Hexagonal FrYO2 from first principles

The starting structure is a guess, made by putting other elements into another crystal's structure, with its cell estimated from like compounds, by learned potentials and a fit to DFT's volumes.

Method
Structure relaxed by r2SCAN in our DFT code. Relaxed separately: the hybrid HSE06 (our DFT code), PBEsol (our DFT code) and the machine-learned potential PET-MAD-S 1.6.

Computing times, on virtual CPUs of a shared AMD EPYC server
Method | k-points | One run
r2SCAN (our DFT code) | 8×8×2 | 28 s on 1 CPU
r2SCAN (VASP) | 8×8×2 | not given
PBEsol (our DFT code) | 8×8×2 | 18 s on 1 CPU
r2SCAN+D3(BJ) (our DFT code) | 8×8×2 | 14 s on 1 CPU
HSE06 (our DFT code) | 8×8×2 | 57 s on 2 CPUs
HISS (our DFT code) | 5×5×1 | 32 s on 1 CPU
PET-MAD-S 1.6 | n/a | under 1 s on 1 CPU
One run is the wall time to compute the 8-atom cell from scratch, at fixed geometry with those k-points, plus any analysis of its bands, orbitals and charges, which differs between methods.

Properties
Property | r2SCAN | HSE06 | PBEsol | PET-MAD-S 1.6
Band gap (eV) | 3.20 | 3.97 | 2.62 | n/a
Formation energy (eV/atom) | −2.802 | −2.613 | −2.636 | n/a
Volume per atom (Å³) | 19.25 | 19.09 | 18.65 | 19.63
Bulk modulus (GPa) | n/a | n/a | 87 | 92
Harmonic-mean electron mass (m_e) | 0.418 | n/a | 0.405 | n/a
Harmonic-mean hole mass (m_e) | 0.92 | n/a | 0.80 | n/a
Shear modulus (GPa) | n/a | n/a | 42 | 32
Debye temperature from elasticity (K) | n/a | n/a | 294 | 260
Highest TO phonon at Γ (cm⁻¹) | n/a | n/a | 477 | 490

In r2SCAN the gap is indirect; the valence edge is mainly O p; the conduction edge is mainly Fr d and Y d.

Stability
At 0 K, PBEsol finds no imaginary vibration at the zone centre.

Structure
The crystal is hexagonal (P63/mmc). Its primitive cell in fractional coordinates:
a, b, c = 3.576, 3.576, 13.903 Å; α, β, γ = 90°, 90°, 120°
O 0.3333 0.6667 0.5797
O 0.6667 0.3333 0.4203
O 0.6667 0.3333 0.0797
O 0.3333 0.6667 0.9203
Y 0 0 0
Y 0 0 0.5
Fr 0.3333 0.6667 0.25
Fr 0.6667 0.3333 0.75

Fr has 6 O at 3.14 Å; Y has 6 O at 2.34 Å.